Relaxed structures: SnSe2 on HgI2

In the stack, the two sheets are strained by up to about 3% to share a cell.

The stack (Hg10I20Se30Sn15), relaxed in r2SCAN+rVV10:
75
Lattice="13.7781 0 0 0.2647 13.7755 0 0 0 24.3789" pbc="T T F"
I 4.836 0.689 7.004
I 0.729 2.066 7.003
I 10.399 3.444 7.004
I 6.292 4.821 7.003
I 2.186 6.199 7.003
I 11.857 7.577 7.004
I 7.75 8.953 7.003
I 3.644 10.332 7.003
I 13.314 11.709 7.003
I 9.207 13.086 7.003
Hg 0 0 8.788
Hg 9.672 1.376 8.787
Hg 5.564 2.756 8.788
Hg 1.458 4.132 8.787
Hg 11.128 5.511 8.787
Hg 7.021 6.887 8.789
Hg 2.915 8.265 8.788
Hg 12.585 9.644 8.786
Hg 8.479 11.019 8.788
Hg 4.371 12.399 8.788
I 11.723 0.688 10.589
I 7.617 2.066 10.605
I 3.512 3.443 10.605
I 13.184 4.824 10.59
I 9.072 6.198 10.602
I 4.968 7.576 10.605
I 0.865 8.956 10.598
I 10.528 10.33 10.595
I 6.425 11.709 10.605
I 2.321 13.088 10.604
Se 11.959 0.783 14.234
Se 1.87 1.702 14.216
Se 5.563 2.619 14.217
Se 9.256 3.538 14.215
Se 12.944 4.454 14.232
Se 2.859 5.377 14.216
Se 6.554 6.292 14.216
Se 10.247 7.214 14.22
Se 13.931 8.126 14.224
Se 3.847 9.051 14.217
Se 7.543 9.964 14.216
Se 11.237 10.888 14.227
Se 1.143 11.801 14.218
Se 4.837 12.723 14.216
Se 8.532 13.639 14.215
Sn 0.31 0.17 15.802
Sn 4.001 1.088 15.799
Sn 7.695 2.007 15.799
Sn 11.385 2.927 15.802
Sn 1.299 3.843 15.801
Sn 4.991 4.762 15.8
Sn 8.684 5.68 15.799
Sn 12.374 6.6 15.803
Sn 2.288 7.517 15.8
Sn 5.981 8.435 15.799
Sn 9.672 9.353 15.801
Sn 13.363 10.273 15.802
Sn 3.276 11.19 15.8
Sn 6.971 12.109 15.798
Sn 10.661 13.027 15.802
Se 6.132 0.475 17.377
Se 9.823 1.394 17.378
Se 13.517 2.312 17.381
Se 3.43 3.23 17.377
Se 7.121 4.149 17.377
Se 10.812 5.068 17.379
Se 0.728 5.986 17.38
Se 4.42 6.904 17.377
Se 8.11 7.822 17.378
Se 11.802 8.742 17.38
Se 1.717 9.659 17.379
Se 5.408 10.578 17.377
Se 9.099 11.495 17.378
Se 12.792 12.415 17.381
Se 2.706 13.332 17.378
